Relaxed structures from a DFT study of an O vacancy near the interface of monoclinic HfO2(001) on amorphous SiO2

They can include metastable forms and reference structures, such as a clean host or a free molecule. Learned potentials proposed many of the starting structures, and made any amorphous part.

A periodic cell (Hf100O355Si78), relaxed in HSE06:
533
Lattice="11.5873 11.5557 0 -11.3424 11.5557 0 0 0 26.6217" pbc="T T T"
O 0.648 15.641 0.049
O -0.847 1.755 0.081
O 0.562 4.076 0.068
O 2.865 8.667 0.102
O 7.921 8.798 0.09
O -3.52 8.854 0.11
O 3.444 11.337 0.095
O -8.057 11.36 0.113
O -0.864 13.387 0.112
O 2.984 20.206 0.071
O 1.175 6.751 0.222
O 1.293 18.305 0.202
O 6.261 15.71 0.31
O -5.003 15.768 0.323
O 0.572 9.32 0.496
O 2.9 13.866 0.518
O -1.662 16.892 0.487
O 0.705 20.877 0.528
O -1.825 5.277 0.556
O 7.579 11.819 0.62
O -3.958 11.886 0.621
O -6.012 7.04 0.742
Hf -5.862 11.429 0.701
Hf 5.692 11.41 0.68
O 5.424 7.032 0.789
Hf 3.667 18.357 0.932
Hf 3.515 6.801 0.971
Hf -1.468 9.007 0.963
Hf -1.35 20.585 0.961
Hf 0.79 2.258 1.23
Hf -3.722 4.49 1.247
Hf 0.894 13.794 1.222
Hf -3.424 16.067 1.303
Hf -2.256 12.329 1.392
Hf 9.265 12.35 1.38
Hf 4.836 14.754 1.387
Hf -9.059 10.121 1.528
Hf -6.398 14.869 1.466
Hf 0.126 5.597 1.587
Hf 2.403 10.116 1.555
Hf 0.269 17.159 1.579
O 3.657 4.886 1.722
Hf -4.644 8 1.675
Hf 6.815 7.994 1.676
O -10.132 11.894 1.794
O 1.313 11.879 1.777
O 8.448 14.246 1.787
O 3.74 16.477 1.76
O -5.597 9.747 1.886
O 5.864 9.74 1.899
O -2.983 14.237 1.861
O -0.825 7.362 2.014
O -0.717 18.917 1.999
O -1.346 10.685 2.389
O 10.139 10.701 2.379
O 5.592 13.015 2.363
O -5.809 13.057 2.424
O 0.906 3.799 2.55
O -3.722 6.172 2.463
O 1.034 15.348 2.54
O -3.58 17.749 2.479
O -8.171 8.381 2.554
O 3.287 8.373 2.572
O -0.654 1.748 2.741
O -2.847 8.663 2.719
O 8.619 8.684 2.717
O -7.565 10.997 2.749
O -0.51 13.307 2.745
O 1.725 6.266 2.8
O 3.859 10.972 2.781
O 6.435 15.577 2.826
O 1.803 17.844 2.821
O -4.975 15.587 2.86
O -7.868 14.368 3.095
O -1.128 5.129 3.241
O 3.667 14.421 3.228
O -1.051 16.662 3.19
O 1.246 9.742 3.268
O -3.19 12.1 3.29
O 8.275 12.12 3.264
O 1.388 21.312 3.276
O -5.578 7.589 3.484
O 5.892 7.588 3.504
Hf 2.625 4.6 3.679
Hf -1.967 6.972 3.714
Hf -6.622 9.363 3.737
Hf 4.842 9.36 3.747
Hf -11.117 11.567 3.651
Hf 0.335 11.565 3.651
Hf -4.163 13.825 3.727
Hf 7.273 13.844 3.678
Hf 2.749 16.188 3.693
Hf -1.84 18.542 3.707
Hf -7.361 12.63 4.014
Hf 4.095 12.619 4.029
Hf 1.777 7.937 4.13
Hf -2.79 10.289 4.102
Hf 8.671 10.315 4.09
Hf 1.902 19.508 4.124
Hf -0.609 3.356 4.157
Hf -5.143 5.696 4.174
Hf -0.472 14.917 4.155
Hf -5.013 17.27 4.2
O -9.391 12.344 4.415
O 2.061 12.35 4.408
O -2.609 3.044 4.504
O 4.334 5.353 4.475
O -4.803 10.028 4.464
O 6.662 10.039 4.46
O -2.462 14.591 4.535
O 4.451 16.952 4.48
O -0.229 7.558 4.566
O -0.105 19.118 4.562
O -0.915 10.559 5.045
O 10.547 10.566 5.038
O 5.99 12.881 5.03
O 1.313 3.645 5.091
O -3.243 5.938 5.119
O -5.474 12.875 5.059
O 1.436 15.201 5.098
O -3.115 17.5 5.127
O -7.815 8.263 5.152
O 3.65 8.253 5.157
O -0.296 1.477 5.339
O -7.083 10.734 5.338
O 4.385 10.728 5.347
O -0.182 13.03 5.339
O 2.076 6.078 5.405
O -2.501 8.388 5.373
O -4.717 15.337 5.404
O 6.731 15.344 5.387
O 2.198 17.641 5.412
O -2.379 19.949 5.371
O 1.372 8.973 5.916
O -3.179 11.309 5.922
O 8.286 11.315 5.916
O 3.724 13.606 5.899
O -7.74 13.662 5.854
O -0.833 15.964 5.947
O 1.493 20.54 5.915
O -0.963 4.382 5.958
O -5.502 6.603 6.046
O 5.959 6.603 6.054
Hf 1.608 1.746 6.277
Hf -2.981 4.06 6.346
Hf -0.601 8.623 6.343
Hf -5.177 10.967 6.295
Hf 6.291 10.968 6.293
Hf 1.722 13.298 6.283
Hf -0.48 20.183 6.339
Hf 3.928 6.358 6.375
Hf -2.844 15.618 6.359
Hf 4.058 17.921 6.373
Hf -8.35 9.665 6.74
Hf 3.114 9.659 6.744
Hf -1.432 11.979 6.712
Hf 10.034 11.981 6.708
Hf -6.015 14.316 6.723
Hf 5.445 14.315 6.715
Hf 0.777 5.069 6.784
Hf -3.76 7.352 6.794
Hf 0.906 16.631 6.787
Hf -3.63 18.914 6.797
O 2.143 11.448 7.038
O -9.305 11.463 7.046
O -4.739 9.129 7.106
O 6.725 9.132 7.104
O -2.358 13.799 7.144
O 9.099 13.797 7.133
O 4.495 16.097 7.141
O 4.383 4.545 7.153
O -0.143 6.859 7.236
O -0.018 18.422 7.238
O -0.581 10.281 7.64
O -0.457 21.84 7.638
O 1.655 3.36 7.706
O -5.13 12.61 7.665
O 6.334 12.611 7.655
O 1.778 14.916 7.709
O -2.89 5.658 7.77
O -7.459 7.966 7.761
O 4.005 7.958 7.763
O -2.764 17.218 7.774
O 0.111 1.292 7.948
O -6.672 10.523 7.928
O 4.791 10.52 7.93
O 0.234 12.847 7.948
O 2.453 5.917 8.035
O -2.103 8.193 8.033
O -4.312 15.182 8.002
O 7.149 15.182 7.994
O 2.579 17.478 8.039
O -1.982 19.753 8.033
O 2.015 9.303 8.505
O -2.512 11.637 8.516
O 8.952 11.639 8.512
O -7.075 13.981 8.523
O 4.407 13.992 8.535
O 2.136 20.863 8.502
O -0.304 4.709 8.616
O -0.184 16.266 8.614
O -4.795 7.036 8.678
O 6.671 7.038 8.679
Hf -5.792 8.809 8.939
Hf 5.672 8.809 8.939
Hf -10.37 11.119 8.874
Hf 1.094 11.116 8.873
Hf -3.426 13.428 8.907
Hf 8.038 13.43 8.901
Hf 3.326 4.21 8.973
Hf 3.451 15.767 8.972
Hf -1.229 6.512 9.069
Hf -1.105 18.07 9.069
Hf -6.636 12.154 9.286
Hf 4.829 12.156 9.282
Hf 0.161 2.895 9.373
Hf -4.361 5.208 9.438
Hf -2.084 9.833 9.358
Hf 9.382 9.837 9.358
Hf 0.286 14.453 9.372
Hf -4.238 16.765 9.441
Hf 2.493 7.556 9.453
Hf 2.616 19.116 9.452
O -4.069 9.535 9.732
O 7.396 9.537 9.73
O -8.631 11.81 9.671
O 2.833 11.817 9.661
O -1.824 2.438 9.872
O 0.532 7.102 9.922
O -1.698 13.991 9.872
O -6.244 16.443 9.865
O 5.221 16.45 9.863
O 0.657 18.659 9.924
O -0.205 10.137 10.197
O -0.083 21.696 10.197
O 2.022 3.183 10.303
O -4.753 12.4 10.257
O 6.713 12.402 10.251
O 2.147 14.739 10.302
O -2.499 5.376 10.397
O -7.036 7.74 10.388
O 4.429 7.739 10.387
O -2.375 16.932 10.394
O 0.471 0.995 10.55
O -6.323 10.231 10.512
O 5.143 10.23 10.511
O 0.593 12.549 10.546
O -3.999 14.847 10.535
O 7.463 14.849 10.532
O 2.837 5.602 10.634
O 2.96 17.159 10.636
O -1.766 7.911 10.731
O -1.643 19.467 10.732
O 2.113 8.829 11.106
O -2.492 10.952 11.136
O 8.973 10.954 11.136
O -7.022 13.186 11.062
O 4.443 13.179 11.063
O 2.236 20.391 11.106
O -0.211 3.87 11.254
O -0.085 15.428 11.25
O -4.747 6.121 11.516
Hf -9.017 12.768 11.528
Hf 2.447 12.767 11.523
O -4.624 17.676 11.515
Hf -2.246 3.626 11.59
Hf 4.713 5.921 11.626
Hf -4.399 10.458 11.605
Hf 7.065 10.457 11.603
Hf -2.121 15.179 11.586
Hf 4.833 17.481 11.627
Hf 0.116 8.244 11.711
Hf 0.241 19.802 11.713
Hf -0.705 11.533 11.828
Hf 10.759 11.534 11.833
Hf -5.21 13.756 11.797
Hf 6.254 13.756 11.793
Hf -7.61 9.468 11.897
Hf 3.856 9.464 11.895
Hf 1.553 4.593 12.033
Hf 1.679 16.15 12.031
O -8.44 11.142 12.345
O 3.021 11.138 12.335
Hf -3.054 7.03 12.393
O -3.935 8.76 12.379
O 7.528 8.759 12.377
Hf -2.929 18.585 12.391
O -6.328 15.416 12.492
O 5.133 15.413 12.489
O 1.463 6.864 12.57
O 1.587 18.426 12.574
O -0.447 9.834 12.702
O -0.325 21.39 12.705
O 2.545 2.893 12.847
O -1.704 13.205 12.794
O 9.757 13.202 12.801
O 2.665 14.447 12.842
O -4.134 12.227 12.877
O 7.325 12.226 12.876
O -7.46 7.709 12.997
O 4.005 7.703 12.993
O -3.725 14.625 13.042
O 7.737 14.624 13.041
O -2.115 4.94 13.092
O -6.009 10.511 13.086
O 5.453 10.506 13.083
O -1.994 16.5 13.079
O -0.982 7.067 13.183
O -10.65 12.205 13.156
O 0.813 12.202 13.153
O -0.857 18.623 13.184
O 3.289 5.385 13.27
O 3.411 16.946 13.272
Si -7.343 14.669 13.544
Si 4.119 14.663 13.54
Si 2.718 6.876 13.586
O -6.561 13.159 13.595
O 4.9 13.155 13.595
Si -3.091 13.259 13.644
Si 8.368 13.257 13.647
Si 2.84 18.438 13.592
O 0.471 4.775 13.655
O 0.595 16.333 13.651
Si -0.879 5.577 13.945
Si -0.759 17.129 13.937
Si -6.311 11.613 14.233
Si 5.148 11.607 14.231
O 1.601 9.814 14.263
O 1.72 21.374 14.274
O -3.408 6.921 14.368
O -3.272 18.476 14.367
Si -10.642 11.278 14.472
Si 0.819 11.27 14.464
O 2.305 7.398 15.06
O -0.688 11.002 15.051
O 10.782 11.012 15.059
O -7.546 11.07 15.077
O 3.911 11.061 15.068
O -7.438 15.073 15.059
O 4.012 15.069 15.054
O 2.424 18.961 15.067
O -3.139 13.233 15.266
O 8.309 13.232 15.27
O -5.205 11.81 15.379
O 6.25 11.801 15.382
O -1.054 5.378 15.547
Si 1.614 8.789 15.531
O 8.971 9.093 15.55
O -0.951 16.904 15.532
Si 1.739 20.354 15.546
O -2.503 9.086 15.569
O 1.62 11.946 15.721
O -9.837 11.955 15.726
Si -3.256 7.648 15.78
Si -3.108 19.204 15.777
O 0.069 8.632 15.948
Si -1.113 9.755 16.006
O 0.198 20.207 15.985
Si -0.993 21.324 16.015
Si -4.447 12.94 16.231
Si 7 12.936 16.234
Si -8.565 11.129 16.31
Si 2.891 11.116 16.301
O 6.783 7.84 16.436
O -4.712 7.862 16.424
O -5.334 14.295 16.439
O 6.11 14.289 16.436
Si -6.728 15.137 16.495
Si 4.716 15.13 16.491
O -8.995 9.596 16.679
O 2.456 9.586 16.673
O 4.779 5.156 16.791
O 4.874 16.704 16.792
O -2.467 6.859 16.985
O -2.291 18.438 16.979
Si -1.227 5.835 17.087
Si -1.085 17.373 17.07
O -1.22 10.307 17.502
O 10.199 10.328 17.503
O -7.802 14.521 17.517
O 3.639 14.507 17.507
O 0.3 18.055 17.548
O 0.119 6.574 17.594
O -7.935 11.88 17.578
O 3.524 11.865 17.569
O -6.901 7.691 17.68
O 4.577 7.701 17.661
O -4.127 12.322 17.686
O 7.307 12.322 17.694
Si -5.396 8.314 17.798
Si 6.092 8.289 17.806
Si 4.18 6.148 17.929
O -5.172 9.902 17.889
O 6.332 9.873 17.906
Si 4.321 17.686 17.959
O 2.595 6.005 18.085
O -1.454 4.669 18.233
O -1.348 16.219 18.22
O 2.75 17.516 18.196
Si 3.188 13.234 18.372
Si -8.257 13.252 18.386
O 1.512 1.727 18.707
Si -4.43 11.08 18.712
Si 7.024 11.081 18.726
O 1.614 13.251 18.694
Si 1.19 6.367 18.774
Si 1.307 17.894 18.793
Si -1.4 10.569 19.068
Si 10.052 10.598 19.073
O 6.65 7.639 19.197
O -4.81 7.698 19.192
O 4.91 5.659 19.281
O 5.132 17.198 19.266
O -2.996 10.67 19.36
O 8.461 10.718 19.391
O -0.605 11.913 19.448
O 10.868 11.938 19.428
O 1.339 7.708 19.644
O 1.408 19.259 19.623
Si -0.753 4.376 19.701
O 0.657 5.173 19.722
O -7.348 13.293 19.702
O 4.084 13.281 19.696
Si -0.671 15.912 19.694
Si 0.39 1.468 19.85
Si 0.5 13.01 19.847
O 0.724 16.733 19.753
O -0.713 9.369 19.917
O -5.486 11.417 19.879
O 5.934 11.389 19.872
O -0.619 20.945 19.915
O -0.444 2.831 20.007
O -0.337 14.37 19.983
Si -5.311 6.439 20.068
Si 6.108 6.389 20.067
O -4.029 16.917 20.322
O -4.062 5.479 20.354
O -9.668 10.108 20.42
Si 0.729 8.91 20.503
O 1.819 10.119 20.465
Si 0.82 20.466 20.491
Si -6.521 12.337 20.7
Si 4.933 12.346 20.691
O -1.617 16.345 20.935
O -1.661 4.865 20.952
O -10.156 12.537 21.192
O 1.299 12.551 21.201
O -6.006 6.833 21.487
O 5.461 6.793 21.505
O -7.667 11.506 21.516
O 5.952 13.281 21.508
Si -3.126 5.019 21.585
Si -9.269 11.208 21.556
Si 2.191 11.236 21.591
O 3.794 11.551 21.564
O -5.543 13.241 21.596
Si -3.08 16.515 21.566
O -6.193 15.721 22.018
O 5.358 15.76 21.994
O 0.633 20.033 22.044
O 0.538 8.48 22.056
O -3.671 15.132 22.233
O 7.876 15.15 22.157
Si 6.374 14.559 22.376
Si -5.177 14.537 22.461
Si 5.009 5.678 22.587
Si 5.153 17.264 22.567
O -3.166 6.182 22.738
O -3.095 17.738 22.653
O -9.728 10.562 22.977
O 1.699 10.611 23.026
O 3.525 5.857 23.127
O 3.657 17.375 23.101
Si 0.733 9.334 23.413
Si 0.842 20.905 23.393
O -5.48 5.851 23.864
O 6.181 14.02 23.9
O -5.348 17.329 23.868
O -0.588 21.437 23.901
Si -4.085 6.609 24.023
O -0.704 9.806 23.962
O -5.431 14.046 23.992
Si -3.973 18.14 23.971
O 7.032 8.133 24.248
O -4.361 8.173 24.283
O -1.214 12.251 24.335
O 10.052 12.304 24.341
O -0.079 2.871 24.439
O 1.637 4.803 24.359
O -0.138 14.544 24.425
O 1.844 16.181 24.356
O 8.23 10.344 24.461
O -3.207 10.42 24.492
Si 3.16 5.237 24.584
O 1.329 8.411 24.596
O -7.921 12.975 24.638
O 3.645 12.994 24.591
Si 3.341 16.715 24.554
O 1.404 19.978 24.593
O -0.589 17.079 24.733
O -0.848 5.357 24.775
Si -1.678 10.766 24.798
Si 9.736 10.769 24.766
Si 4.931 13.982 24.899
O 4.278 15.444 24.93
Si -6.709 14.003 24.973
O -7.332 15.481 25.023
Si -0.341 1.456 25.137
Si 0.326 4.295 25.072
Si 0.459 15.908 25.059
Si -0.264 13.17 25.215
Si -4.208 9.432 25.31
Si 7.232 9.37 25.286
O -10.329 12.126 25.293
O -3.153 17.606 25.259
O -3.357 6.021 25.355
O 3.429 6.296 25.712
O -5.533 10.219 25.748
O 5.925 10.179 25.734
O 1.244 12.654 25.685
Si -1.624 17.803 25.729
O 3.554 17.762 25.706
Si -1.8 6.163 25.791
O -1.322 7.665 26.013
Si -8.859 12.622 25.972
Si 2.883 12.663 25.985
O -1.172 19.306 25.982
Si 1.377 8.226 26.192
Si 1.478 19.79 26.186
O 9.924 10.742 26.387
O -1.53 10.763 26.419
O 5.328 13.381 26.37
O -6.308 13.5 26.494
